Relaxed structures from a DFT study of atomic Mo adsorbed on Mo(110) precovered with 10.7 O per nm²

They can include metastable forms and reference structures, such as a clean host or a free molecule. Learned potentials proposed many of the starting structures, and made any amorphous part.

A slab (Mo65O12), relaxed in rev-vdW-DF2 with the first 32 atoms held:
77
Lattice="10.9074 0 0 -3.6358 10.2836 0 0 0 22.5" pbc="T T F"
Mo 0 0 6
Mo 2.727 0 6
Mo 5.454 0 6
Mo 8.181 0 6
Mo -0.909 2.571 6
Mo 1.818 2.571 6
Mo 4.545 2.571 6
Mo 7.272 2.571 6
Mo -1.818 5.142 6
Mo 0.909 5.142 6
Mo 3.636 5.142 6
Mo 6.363 5.142 6
Mo -2.727 7.713 6
Mo 0 7.713 6
Mo 2.727 7.713 6
Mo 5.454 7.713 6
Mo 0.909 1.285 8.226
Mo 3.636 1.285 8.226
Mo 6.363 1.285 8.226
Mo 9.089 1.285 8.226
Mo 0 3.856 8.226
Mo 2.727 3.856 8.226
Mo 5.454 3.856 8.226
Mo 8.181 3.856 8.226
Mo -0.909 6.427 8.226
Mo 1.818 6.427 8.226
Mo 4.545 6.427 8.226
Mo 7.272 6.427 8.226
Mo -1.818 8.998 8.226
Mo 0.909 8.998 8.226
Mo 3.636 8.998 8.226
Mo 6.363 8.998 8.226
Mo 1.847 2.529 10.447
Mo 4.544 2.568 10.449
Mo 3.666 5.142 10.404
Mo -2.691 7.728 10.44
Mo 5.481 7.73 10.44
Mo 5.443 0.003 10.489
Mo -0.865 2.522 10.457
Mo 7.254 2.561 10.548
Mo -1.733 5.098 10.476
Mo 0.966 5.123 10.472
Mo 6.404 5.116 10.495
Mo 0.035 7.713 10.48
Mo 2.747 7.72 10.478
Mo -0.943 10.271 10.455
Mo 4.527 10.268 10.455
Mo 7.243 10.275 10.451
Mo 6.186 1.281 12.646
Mo 4.672 6.345 12.599
Mo 7.522 6.387 12.568
Mo 8.95 1.074 12.718
Mo 0.694 1.182 12.689
Mo 3.458 1.233 12.664
Mo 0.474 3.844 12.671
Mo 8.463 3.764 12.676
Mo 3.209 3.886 12.652
Mo -0.726 6.335 12.731
Mo 1.977 6.366 12.732
Mo -1.897 8.928 12.687
Mo 0.813 8.926 12.683
Mo 6.316 8.902 12.672
Mo 3.553 8.934 12.754
Mo 5.94 4.081 13.216
O -0.885 2.554 13.644
O 4.791 2.43 13.709
O 1.983 2.458 13.657
O 7.479 0.364 13.889
O 0.601 5.404 13.934
O 8.739 5.407 13.879
O 3.343 5.462 13.92
O -0.564 8.048 13.885
O 2.136 8.062 13.912
O 4.927 7.961 14.057
O 7.581 7.968 14.053
Mo 6.207 6.475 14.612
O 6.045 4.708 15.125

A slab (Mo65O12), relaxed in rev-vdW-DF2 with the first 32 atoms held:
77
Lattice="10.9074 0 0 -3.6358 10.2836 0 0 0 22.5" pbc="T T F"
Mo 0 0 6
Mo 2.727 0 6
Mo 5.454 0 6
Mo 8.181 0 6
Mo -0.909 2.571 6
Mo 1.818 2.571 6
Mo 4.545 2.571 6
Mo 7.272 2.571 6
Mo -1.818 5.142 6
Mo 0.909 5.142 6
Mo 3.636 5.142 6
Mo 6.363 5.142 6
Mo -2.727 7.713 6
Mo 0 7.713 6
Mo 2.727 7.713 6
Mo 5.454 7.713 6
Mo 0.909 1.285 8.226
Mo 3.636 1.285 8.226
Mo 6.363 1.285 8.226
Mo 9.089 1.285 8.226
Mo 0 3.856 8.226
Mo 2.727 3.856 8.226
Mo 5.454 3.856 8.226
Mo 8.181 3.856 8.226
Mo -0.909 6.427 8.226
Mo 1.818 6.427 8.226
Mo 4.545 6.427 8.226
Mo 7.272 6.427 8.226
Mo -1.818 8.998 8.226
Mo 0.909 8.998 8.226
Mo 3.636 8.998 8.226
Mo 6.363 8.998 8.226
Mo 8.215 0.02 10.411
Mo 2.697 7.666 10.394
Mo 5.498 7.685 10.442
Mo 1.857 2.537 10.491
Mo -0.879 2.579 10.465
Mo 4.574 2.555 10.502
Mo 7.302 2.571 10.467
Mo -1.813 5.148 10.464
Mo 0.922 5.122 10.454
Mo 3.664 5.12 10.468
Mo 6.381 5.139 10.48
Mo -2.693 7.693 10.491
Mo -0.01 7.709 10.463
Mo -3.61 10.249 10.512
Mo -0.858 10.246 10.503
Mo 1.843 10.262 10.468
Mo 3.696 8.866 12.449
Mo 1.842 6.368 12.532
Mo 9.187 1.225 12.737
Mo 1.093 1.256 12.663
Mo 6.547 1.267 12.748
Mo 0.028 3.771 12.655
Mo 5.507 3.799 12.735
Mo 8.245 3.816 12.707
Mo -0.824 6.337 12.714
Mo 4.535 6.348 12.68
Mo 6.413 8.995 12.719
Mo 3.83 1.249 12.782
Mo 2.733 3.811 12.754
Mo 7.258 6.405 12.761
Mo -1.754 8.962 12.784
Mo 1.055 8.956 12.784
O 2.329 0.317 13.899
O 1.315 2.89 13.897
O 4.08 2.897 13.938
O 6.831 2.89 13.932
O 9.58 2.865 13.882
O 3.056 5.526 13.856
O 5.836 5.499 13.915
O 8.661 5.46 13.884
O -0.288 7.924 13.887
O 7.731 8.047 13.905
O 5.23 0.243 14.023
Mo 4.006 10.055 14.432
O 5.946 10.157 14.369

A slab (Mo65O12), relaxed in rev-vdW-DF2 with the first 32 atoms held:
77
Lattice="10.9074 0 0 -3.6358 10.2836 0 0 0 22.5" pbc="T T F"
Mo 0 0 6
Mo 2.727 0 6
Mo 5.454 0 6
Mo 8.181 0 6
Mo -0.909 2.571 6
Mo 1.818 2.571 6
Mo 4.545 2.571 6
Mo 7.272 2.571 6
Mo -1.818 5.142 6
Mo 0.909 5.142 6
Mo 3.636 5.142 6
Mo 6.363 5.142 6
Mo -2.727 7.713 6
Mo 0 7.713 6
Mo 2.727 7.713 6
Mo 5.454 7.713 6
Mo 0.909 1.285 8.226
Mo 3.636 1.285 8.226
Mo 6.363 1.285 8.226
Mo 9.089 1.285 8.226
Mo 0 3.856 8.226
Mo 2.727 3.856 8.226
Mo 5.454 3.856 8.226
Mo 8.181 3.856 8.226
Mo -0.909 6.427 8.226
Mo 1.818 6.427 8.226
Mo 4.545 6.427 8.226
Mo 7.272 6.427 8.226
Mo -1.818 8.998 8.226
Mo 0.909 8.998 8.226
Mo 3.636 8.998 8.226
Mo 6.363 8.998 8.226
Mo 2.728 0.003 10.434
Mo 1.834 2.522 10.441
Mo 3.65 5.12 10.443
Mo 6.363 5.101 10.439
Mo -2.69 7.742 10.391
Mo 5.459 7.727 10.433
Mo 10.89 0 10.462
Mo -0.87 2.545 10.495
Mo 4.517 2.571 10.489
Mo 7.253 2.57 10.511
Mo -1.738 5.105 10.485
Mo 0.964 5.105 10.464
Mo 0.028 7.699 10.507
Mo 2.751 7.707 10.499
Mo 1.836 10.28 10.481
Mo 4.552 10.264 10.478
Mo 7.457 6.456 12.449
Mo 6.339 1.272 12.632
Mo 4.713 6.414 12.639
Mo -1.818 8.899 12.65
Mo 0.902 1.011 12.713
Mo 3.604 1.266 12.667
Mo 0.177 3.772 12.692
Mo 8.258 3.862 12.672
Mo 2.894 4.003 12.692
Mo 1.904 6.41 12.681
Mo 6.354 8.926 12.713
Mo 0.862 8.975 12.679
Mo 9.071 1.271 12.751
Mo -0.705 6.255 12.774
Mo 3.642 9.001 12.817
Mo 5.755 4.012 13.196
O 2.032 2.43 13.665
O 5.001 2.188 13.837
O 9.624 2.956 13.849
O 10.396 0.277 13.929
O 7.596 0.403 13.921
O 3.264 5.544 13.885
O -0.499 8.001 13.862
O 7.689 7.982 13.919
O 2.179 8.052 13.877
O 8.45 5.521 14.005
O 5.05 7.839 14.102
Mo 6.421 6.209 14.608
O 5.784 4.576 15.142

A slab (Mo65O12), relaxed in rev-vdW-DF2 with the first 32 atoms held:
77
Lattice="10.9074 0 0 -3.6358 10.2836 0 0 0 22.5" pbc="T T F"
Mo 0 0 6
Mo 2.727 0 6
Mo 5.454 0 6
Mo 8.181 0 6
Mo -0.909 2.571 6
Mo 1.818 2.571 6
Mo 4.545 2.571 6
Mo 7.272 2.571 6
Mo -1.818 5.142 6
Mo 0.909 5.142 6
Mo 3.636 5.142 6
Mo 6.363 5.142 6
Mo -2.727 7.713 6
Mo 0 7.713 6
Mo 2.727 7.713 6
Mo 5.454 7.713 6
Mo 0.909 1.285 8.226
Mo 3.636 1.285 8.226
Mo 6.363 1.285 8.226
Mo 9.089 1.285 8.226
Mo 0 3.856 8.226
Mo 2.727 3.856 8.226
Mo 5.454 3.856 8.226
Mo 8.181 3.856 8.226
Mo -0.909 6.427 8.226
Mo 1.818 6.427 8.226
Mo 4.545 6.427 8.226
Mo 7.272 6.427 8.226
Mo -1.818 8.998 8.226
Mo 0.909 8.998 8.226
Mo 3.636 8.998 8.226
Mo 6.363 8.998 8.226
Mo 0.913 5.142 10.447
Mo 0.046 7.753 10.388
Mo 2.725 0.003 10.489
Mo 5.452 0.007 10.471
Mo 4.555 2.547 10.451
Mo 7.253 2.549 10.455
Mo -0.899 2.575 10.46
Mo 1.817 2.565 10.46
Mo -1.799 5.097 10.469
Mo 3.625 5.133 10.468
Mo 6.384 5.101 10.468
Mo -2.669 7.677 10.486
Mo 2.742 7.721 10.452
Mo 5.489 7.691 10.483
Mo -3.605 10.265 10.492
Mo 4.568 10.274 10.487
Mo -0.714 6.538 12.474
Mo 9.098 1.146 12.647
Mo 2.728 3.837 12.558
Mo 4.617 6.437 12.632
Mo 1.039 9.054 12.61
Mo 0.86 1.241 12.688
Mo 6.393 1.265 12.729
Mo 8.235 3.66 12.727
Mo 5.438 3.815 12.719
Mo 6.557 8.814 12.73
Mo 3.721 8.97 12.708
Mo 3.58 1.302 12.759
Mo -0.002 3.778 12.766
Mo 7.355 6.203 12.763
Mo 1.942 6.447 12.833
Mo -1.76 8.87 12.836
O 10.425 0.24 13.853
O 2.2 0.287 13.894
O 4.944 0.339 13.877
O 7.74 0.322 13.894
O 6.771 2.887 13.927
O 3.958 2.989 13.892
O 1.447 4.806 13.853
O 5.841 5.48 13.886
O 5.055 8.023 13.866
O 2.276 8.057 13.9
O -0.988 7.619 14.327
O -1.347 4.011 14.397
Mo -1.803 5.862 14.518

A slab (Mo64O12), relaxed in rev-vdW-DF2 with the first 32 atoms held:
76
Lattice="10.9074 0 0 -3.6358 10.2836 0 0 0 22.5" pbc="T T F"
Mo 0 0 6
Mo 2.727 0 6
Mo 5.454 0 6
Mo 8.181 0 6
Mo -0.909 2.571 6
Mo 1.818 2.571 6
Mo 4.545 2.571 6
Mo 7.272 2.571 6
Mo -1.818 5.142 6
Mo 0.909 5.142 6
Mo 3.636 5.142 6
Mo 6.363 5.142 6
Mo -2.727 7.713 6
Mo 0 7.713 6
Mo 2.727 7.713 6
Mo 5.454 7.713 6
Mo 0.909 1.285 8.226
Mo 3.636 1.285 8.226
Mo 6.363 1.285 8.226
Mo 9.089 1.285 8.226
Mo 0 3.856 8.226
Mo 2.727 3.856 8.226
Mo 5.454 3.856 8.226
Mo 8.181 3.856 8.226
Mo -0.909 6.427 8.226
Mo 1.818 6.427 8.226
Mo 4.545 6.427 8.226
Mo 7.272 6.427 8.226
Mo -1.818 8.998 8.226
Mo 0.909 8.998 8.226
Mo 3.636 8.998 8.226
Mo 6.363 8.998 8.226
Mo -0.016 7.708 10.441
Mo 2.72 7.717 10.449
Mo 5.482 7.701 10.45
Mo 8.177 0.004 10.493
Mo 1.862 2.539 10.501
Mo -0.902 2.57 10.486
Mo 4.574 2.556 10.485
Mo 7.282 2.565 10.472
Mo -1.818 5.141 10.458
Mo 0.926 5.129 10.45
Mo 3.663 5.135 10.48
Mo 6.378 5.129 10.475
Mo -2.685 7.68 10.462
Mo -3.63 10.266 10.481
Mo -0.869 10.251 10.481
Mo 1.832 10.255 10.45
Mo 0.997 1.245 12.646
Mo 1.825 6.402 12.553
Mo 6.423 8.938 12.572
Mo 3.804 1.264 12.73
Mo 6.456 1.322 12.685
Mo 0.05 3.816 12.653
Mo 5.507 3.795 12.737
Mo 8.255 3.826 12.7
Mo -0.86 6.311 12.696
Mo 4.517 6.403 12.659
Mo 7.246 6.393 12.743
Mo -1.775 8.969 12.737
Mo 3.723 8.972 12.661
Mo 2.739 3.832 12.752
Mo 0.995 8.896 12.755
Mo 9.281 1.261 12.859
O 2.344 0.345 13.843
O 3.049 5.546 13.847
O 5.14 9.896 13.846
O 2.316 9.968 13.826
O 6.865 2.84 13.907
O 1.316 2.88 13.868
O 4.074 2.884 13.922
O 9.607 2.897 13.906
O 5.804 5.497 13.885
O 8.629 5.465 13.896
O -0.347 7.937 13.866
O 7.681 8.075 13.863
